Relaxed structures: BaSr2AlO4F

In BaSr2AlO4F, one Sr atom in 8 was replaced by Y, Cd or Bi. All runs used one cell of 36 atoms, in which the atoms and the lattice relaxed.

Y substituting for Sr in BaSr2AlO4F (I4/mcm), 1 in 8, spin-polarized, relaxed in HSE06:
{"group": "Amm2", "cell": {"a": 11.137, "b": 9.728, "c": 9.743}, "sites": [["Al", "4c", 0.2471, 0, 0.0036], ["Al", "4c", 0.2487, 0, 0.4989], ["Ba", "8f", 0.2489, 0.2483, 0.249], ["F", "4d", 0, 0.2359, 0.2446], ["F", "4e", 0.5, 0.2492, 0.7497], ["O", "4c", 0.1427, 0, 0.3612], ["O", "4c", 0.1459, 0, 0.6382], ["O", "4c", 0.3514, 0, 0.8642], ["O", "4c", 0.3535, 0, 0.1397], ["O", "8f", 0.1414, 0.1373, 0.0019], ["O", "8f", 0.3522, 0.1389, 0.499], ["Sr", "2a", 0, 0, 0.8344], ["Sr", "2b", 0.5, 0, 0.3316], ["Sr", "2b", 0.5, 0, 0.6705], ["Sr", "4d", 0, 0.1664, 0.4991], ["Sr", "4e", 0.5, 0.1683, 0], ["Y", "2a", 0, 0, 0.1655]]}

Y substituting for Sr in BaSr2AlO4F (I4/mcm), 1 in 8, spin-polarized, relaxed in PBEsol:
{"group": "Amm2", "cell": {"a": 11.106, "b": 9.672, "c": 9.651}, "sites": [["Al", "4c", 0.2469, 0, 0.006], ["Al", "4c", 0.2483, 0, 0.4914], ["Ba", "8f", 0.2495, 0.246, 0.7469], ["F", "4d", 0, 0.2436, 0.2523], ["F", "4e", 0.5, 0.2464, 0.7475], ["O", "4c", 0.1418, 0, 0.35], ["O", "4c", 0.1441, 0, 0.6318], ["O", "4c", 0.3495, 0, 0.8622], ["O", "4c", 0.356, 0, 0.1406], ["O", "8f", 0.1378, 0.1359, 0.0186], ["O", "8f", 0.3521, 0.1408, 0.4948], ["Sr", "2a", 0, 0, 0.8338], ["Sr", "2b", 0.5, 0, 0.3297], ["Sr", "2b", 0.5, 0, 0.6676], ["Sr", "4d", 0, 0.1664, 0.5005], ["Sr", "4e", 0.5, 0.1676, 0.9989], ["Y", "2a", 0, 0, 0.1653]]}

Y substituting for Sr in BaSr2AlO4F (I4/mcm), 1 in 8, spin-polarized, relaxed in r2SCAN:
{"group": "Amm2", "cell": {"a": 11.144, "b": 9.725, "c": 9.742}, "sites": [["Al", "4c", 0.2471, 0, 0.0036], ["Al", "4c", 0.2487, 0, 0.4987], ["Ba", "8f", 0.2489, 0.2489, 0.2493], ["F", "4d", 0, 0.2361, 0.2446], ["F", "4e", 0.5, 0.2492, 0.7498], ["O", "4c", 0.1425, 0, 0.3609], ["O", "4c", 0.1459, 0, 0.6382], ["O", "4c", 0.3514, 0, 0.8639], ["O", "4c", 0.3536, 0, 0.1398], ["O", "8f", 0.1413, 0.1375, 0.0019], ["O", "8f", 0.3522, 0.1391, 0.499], ["Sr", "2a", 0, 0, 0.834], ["Sr", "2b", 0.5, 0, 0.3317], ["Sr", "2b", 0.5, 0, 0.6702], ["Sr", "4d", 0, 0.1664, 0.4991], ["Sr", "4e", 0.5, 0.1681, 0.0001], ["Y", "2a", 0, 0, 0.1657]]}

Cd substituting for Sr in BaSr2AlO4F (I4/mcm), 1 in 8, relaxed in HSE06:
{"group": "Amm2", "cell": {"a": 11.125, "b": 9.796, "c": 9.65}, "sites": [["Al", "4c", 0.2479, 0, 0.4947], ["Al", "4c", 0.2482, 0, 0.005], ["Ba", "8f", 0.2471, 0.25, 0.7477], ["Cd", "2a", 0, 0, 0.1719], ["F", "4d", 0, 0.2442, 0.7543], ["F", "4e", 0.5, 0.2475, 0.7476], ["O", "4c", 0.1416, 0, 0.3541], ["O", "4c", 0.1454, 0, 0.635], ["O", "4c", 0.3508, 0, 0.8627], ["O", "4c", 0.3549, 0, 0.1406], ["O", "8f", 0.1438, 0.137, 0.0078], ["O", "8f", 0.3512, 0.1383, 0.4956], ["Sr", "2a", 0, 0, 0.8376], ["Sr", "2b", 0.5, 0, 0.3305], ["Sr", "2b", 0.5, 0, 0.6687], ["Sr", "4d", 0, 0.1691, 0.5009], ["Sr", "4e", 0.5, 0.1689, 0.9987]]}

Cd substituting for Sr in BaSr2AlO4F (I4/mcm), 1 in 8, relaxed in PBEsol:
{"group": "Amm2", "cell": {"a": 11.101, "b": 9.713, "c": 9.57}, "sites": [["Al", "4c", 0.248, 0, 0.4951], ["Al", "4c", 0.2483, 0, 0.0047], ["Ba", "8f", 0.247, 0.2498, 0.748], ["Cd", "2a", 0, 0, 0.1706], ["F", "4d", 0, 0.2444, 0.7537], ["F", "4e", 0.5, 0.248, 0.748], ["O", "4c", 0.1409, 0, 0.3531], ["O", "4c", 0.1447, 0, 0.637], ["O", "4c", 0.3519, 0, 0.8611], ["O", "4c", 0.3553, 0, 0.1424], ["O", "8f", 0.1435, 0.1389, 0.0065], ["O", "8f", 0.352, 0.1399, 0.4962], ["Sr", "2a", 0, 0, 0.8378], ["Sr", "2b", 0.5, 0, 0.3313], ["Sr", "2b", 0.5, 0, 0.6687], ["Sr", "4d", 0, 0.1686, 0.5006], ["Sr", "4e", 0.5, 0.1685, 0.999]]}

Cd substituting for Sr in BaSr2AlO4F (I4/mcm), 1 in 8, relaxed in r2SCAN:
{"group": "Amm2", "cell": {"a": 11.136, "b": 9.792, "c": 9.649}, "sites": [["Al", "4c", 0.2479, 0, 0.495], ["Al", "4c", 0.2482, 0, 0.0048], ["Ba", "8f", 0.2471, 0.2498, 0.748], ["Cd", "2a", 0, 0, 0.1717], ["F", "4d", 0, 0.2454, 0.7535], ["F", "4e", 0.5, 0.2479, 0.7479], ["O", "4c", 0.1417, 0, 0.3543], ["O", "4c", 0.1454, 0, 0.6355], ["O", "4c", 0.3509, 0, 0.8625], ["O", "4c", 0.3547, 0, 0.1408], ["O", "8f", 0.1439, 0.1373, 0.0069], ["O", "8f", 0.3513, 0.1385, 0.496], ["Sr", "2a", 0, 0, 0.8375], ["Sr", "2b", 0.5, 0, 0.3308], ["Sr", "2b", 0.5, 0, 0.6686], ["Sr", "4d", 0, 0.169, 0.5007], ["Sr", "4e", 0.5, 0.1687, 0.9989]]}

Bi substituting for Sr in BaSr2AlO4F (I4/mcm), 1 in 8, spin-polarized, relaxed in HSE06:
{"group": "Amm2", "cell": {"a": 11.181, "b": 9.936, "c": 9.734}, "sites": [["Al", "4c", 0.2495, 0, 0.4968], ["Al", "4c", 0.2531, 0, 0.9999], ["Ba", "8f", 0.2494, 0.2457, 0.7484], ["Bi", "2a", 0, 0, 0.193], ["F", "4d", 0, 0.2261, 0.7645], ["F", "4e", 0.5, 0.2476, 0.7458], ["O", "4c", 0.1393, 0, 0.3589], ["O", "4c", 0.1474, 0, 0.6347], ["O", "4c", 0.3554, 0, 0.1388], ["O", "4c", 0.3566, 0, 0.8603], ["O", "8f", 0.1543, 0.1394, 0.9966], ["O", "8f", 0.3519, 0.1363, 0.4936], ["Sr", "2a", 0, 0, 0.8434], ["Sr", "2b", 0.5, 0, 0.3279], ["Sr", "2b", 0.5, 0, 0.6664], ["Sr", "4d", 0, 0.1773, 0.5102], ["Sr", "4e", 0.5, 0.1695, 0.9975]]}

Bi substituting for Sr in BaSr2AlO4F (I4/mcm), 1 in 8, spin-polarized, relaxed in PBEsol:
{"group": "Amm2", "cell": {"a": 11.153, "b": 9.837, "c": 9.654}, "sites": [["Al", "4c", 0.2498, 0, 0.4977], ["Al", "4c", 0.253, 0, 0.9997], ["Ba", "8f", 0.2491, 0.247, 0.7485], ["Bi", "2a", 0, 0, 0.1862], ["F", "4d", 0, 0.2275, 0.7635], ["F", "4e", 0.5, 0.2484, 0.7467], ["O", "4c", 0.1399, 0, 0.3583], ["O", "4c", 0.1464, 0, 0.6371], ["O", "4c", 0.3556, 0, 0.1406], ["O", "4c", 0.3571, 0, 0.8589], ["O", "8f", 0.1529, 0.1409, 0.9964], ["O", "8f", 0.353, 0.1382, 0.4949], ["Sr", "2a", 0, 0, 0.8409], ["Sr", "2b", 0.5, 0, 0.3291], ["Sr", "2b", 0.5, 0, 0.6667], ["Sr", "4d", 0, 0.1755, 0.5083], ["Sr", "4e", 0.5, 0.1694, 0.9979]]}

Bi substituting for Sr in BaSr2AlO4F (I4/mcm), 1 in 8, spin-polarized, relaxed in r2SCAN:
{"group": "Amm2", "cell": {"a": 11.186, "b": 9.931, "c": 9.735}, "sites": [["Al", "4c", 0.2496, 0, 0.4973], ["Al", "4c", 0.2532, 0, 0.9996], ["Ba", "8f", 0.2493, 0.2465, 0.7482], ["Bi", "2a", 0, 0, 0.1904], ["F", "4d", 0, 0.2264, 0.7645], ["F", "4e", 0.5, 0.2482, 0.7462], ["O", "4c", 0.1398, 0, 0.3594], ["O", "4c", 0.1471, 0, 0.6353], ["O", "4c", 0.3551, 0, 0.139], ["O", "4c", 0.3567, 0, 0.8601], ["O", "8f", 0.1542, 0.1395, 0.9965], ["O", "8f", 0.352, 0.1365, 0.4942], ["Sr", "2a", 0, 0, 0.8424], ["Sr", "2b", 0.5, 0, 0.3283], ["Sr", "2b", 0.5, 0, 0.6664], ["Sr", "4d", 0, 0.1767, 0.5094], ["Sr", "4e", 0.5, 0.1695, 0.9976]]}
